Relaxed crystal structures

InAlP2 (P-4m2), relaxed in r2SCAN:
{"group": "P-4m2", "cell": {"a": 4.017, "c": 5.693}, "sites": [["In", "1a", 0, 0, 0], ["Al", "1c", 0.5, 0.5, 0.5], ["P", "2g", 0, 0.5, 0.2725]]}

MgCdS2 (P-4m2), relaxed in r2SCAN:
{"group": "P-4m2", "cell": {"a": 4.088, "c": 5.742}, "sites": [["Cd", "1a", 0, 0, 0], ["Mg", "1c", 0.5, 0.5, 0.5], ["S", "2g", 0, 0.5, 0.2632]]}
